Relaxed surfaces of CdZnP4 (C2221)

Miller indices refer to the conventional cell with roughly a = 8.4 Å, b = 8.4 Å, c = 6.2 Å. A slab's termination, or an adsorbate's site, needn't be the most stable one. Unless it was free, the lattice is the bulk crystal's, which may come from another functional.

A (110) slab (4 Cd, 16 P and 4 Zn atoms), relaxed in r2SCAN with the first 11 atoms held:
24
Lattice="6.04 0 0 0 6.2326 0 0 0 25.1923" pbc="T T F"
P 5.267 0.107 10.325
P 0.895 1.571 10.512
Zn 3.369 1.558 10.759
Zn 2.607 4.674 11.529
P 5.08 4.687 11.776
P 0.709 3.223 11.963
P 3.642 1.545 13.23
P 2.193 6.126 13.432
Cd 5.647 0 13.775
Cd 0.393 3.116 14.552
P 3.847 3.01 14.896
P 3.637 1.552 7.066
P 2.28 6.062 7.216
Cd 5.922 0.558 7.663
P 3.724 2.954 8.817
Cd 0.106 3.602 8.902
P 2.361 4.693 8.985
P 2.402 4.671 15.1
Zn 3.23 1.163 16.387
P 5.333 0.067 16.483
P 0.902 1.626 16.629
Zn 2.983 4.098 17.517
P 5.241 4.752 18.083
P 0.829 3.202 18.228

A (111) slab (6 Cd, 24 P and 6 Zn atoms), relaxed in r2SCAN with the first 14 atoms held:
36
Lattice="6.04 0 0 -0.0641 8.6788 0 0 0 27.1342" pbc="T T F"
P 3.578 5.963 11.27
P 0.645 8.049 11.527
Zn 2.607 0.715 12.226
P 5.08 0.552 12.413
P 5.267 2.748 12.52
Cd 0.329 6.171 13.313
P 3.782 5.855 13.486
P 0.895 3.67 13.673
Zn 3.369 3.488 13.842
P 2.193 0.433 14.602
P 2.333 6.9 14.78
Cd 5.647 0.27 14.923
P 3.642 1.76 15.607
P 0.709 3.846 15.865
P 0.698 3.846 7.315
P 5.141 5.04 8.013
P 5.207 7.214 8.028
Zn 2.929 4.08 8.129
P 3.629 1.838 8.939
Cd 0.168 1.885 9.03
Zn 3.198 8.13 8.954
P 0.771 8.058 9.282
P 2.128 4.602 10.388
P 2.318 2.407 10.577
Cd 5.621 4.608 10.655
Zn 2.629 5.15 16.472
P 5.101 5.025 16.708
P 5.259 7.216 16.744
P 3.776 1.593 17.848
Cd 0.338 1.879 17.934
P 0.796 7.941 18.051
Zn 3.268 7.849 18.181
P 2.373 4.862 18.817
P 2.43 2.683 19.209
Cd 5.993 5.624 19.269
P 3.63 6.193 19.946

A (221) slab (8 Cd, 32 P and 8 Zn atoms), relaxed in r2SCAN with the first 24 atoms held:
48
Lattice="6.04 0 0 -0.0641 13.8512 0 0 0 23.875" pbc="T T F"
Cd 0.329 5.269 9.908
P 5.267 1.77 10.226
P 3.782 5.023 10.171
P 2.129 8.466 10.211
P 0.645 12.102 10.341
Cd 5.583 8.412 10.567
Zn 2.543 13.598 10.584
P 3.578 10.04 10.75
P 5.016 13.502 10.812
P 0.895 3.006 11.033
P 2.333 6.421 11.072
Zn 3.369 2.887 11.25
Cd 0.329 10.877 12.625
P 2.193 0.223 12.929
P 5.267 7.378 12.944
P 3.782 10.632 12.888
P 0.709 3.86 13.059
Cd 5.647 0.169 13.285
Zn 2.607 5.356 13.301
P 3.642 1.798 13.467
P 5.08 5.259 13.53
P 0.895 8.615 13.75
P 2.333 12.03 13.79
Zn 3.369 8.496 13.967
P 3.514 13.491 7.213
P 2.174 2.917 7.316
Cd 5.878 3.915 7.45
P 0.572 6.592 7.435
P 5.141 10.103 7.386
Cd 5.967 0.072 7.828
P 3.457 4.575 7.993
Zn 2.755 7.214 8.064
P 5.053 7.983 8.089
Zn 3.217 11.311 8.211
P 0.715 11.325 8.251
P 2.288 0.939 8.372
P 3.702 2.301 15.624
Cd 0.267 2.577 15.567
P 2.21 5.735 15.6
P 5.178 12.716 15.715
Cd 5.881 6.524 15.947
P 0.639 9.246 15.916
Zn 2.964 13.685 15.856
Zn 2.985 9.599 16.278
P 3.554 7.285 16.359
P 0.765 0.116 16.483
P 5.108 10.659 16.522
P 2.328 3.737 16.592

A (101) slab (10 Cd, 40 P and 10 Zn atoms), relaxed in r2SCAN with the first 26 atoms held:
60
Lattice="8.4964 0 0 0 10.6104 0 0 0 28.0443" pbc="T T F"
Zn 0.542 4.39 11.5
Zn 3.707 9.695 11.5
P 2.185 6.088 12.062
P 6.311 6.213 12.234
Cd 0 0.447 12.437
P 7.474 2.819 12.625
P 5.27 8.139 12.646
P 3.226 2.487 12.898
P 1.022 7.777 12.877
Cd 4.248 4.858 13.086
P 2.063 9.703 13.288
P 6.433 9.828 13.461
Zn 4.79 0.915 14.022
Zn 7.955 6.22 14.022
P 6.433 2.613 14.584
P 2.063 2.738 14.756
Cd 4.248 7.583 14.959
P 3.226 9.954 15.147
P 1.022 4.664 15.168
P 5.27 4.302 15.399
P 7.474 9.622 15.42
Cd 0 1.383 15.608
P 6.311 6.228 15.81
P 2.185 6.353 15.983
Zn 3.707 2.746 16.544
Zn 0.542 8.051 16.544
P 6.735 3.043 7.129
Cd 4.831 1.505 7.408
P 5.383 4.628 7.699
P 3.634 10.006 7.896
P 6.52 6.313 8.459
Zn 7.728 2.224 9.048
P 5.653 9.901 8.981
Zn 4.939 7.691 9.591
P 2.239 9.982 9.608
Cd 4.068 4.095 9.807
P 2.946 6.459 10.035
P 1.025 1.088 10.138
Cd 0.701 7.957 10.055
P 7.546 6.021 10.376
P 6.144 2.516 10.825
P 5.603 0.383 10.869
P 2.178 2.755 10.936
P 2.178 9.686 17.108
P 5.603 1.447 17.175
P 6.144 9.925 17.22
P 7.546 6.42 17.669
P 1.025 0.742 17.907
Cd 0.701 4.484 17.99
P 2.946 5.982 18.009
Cd 4.068 8.346 18.237
P 2.239 2.459 18.437
Zn 4.939 4.749 18.453
Zn 7.728 10.217 18.996
P 5.653 2.54 19.064
P 6.52 6.128 19.585
P 3.634 2.435 20.148
P 5.383 7.813 20.346
Cd 4.831 0.325 20.636
P 6.735 9.398 20.915
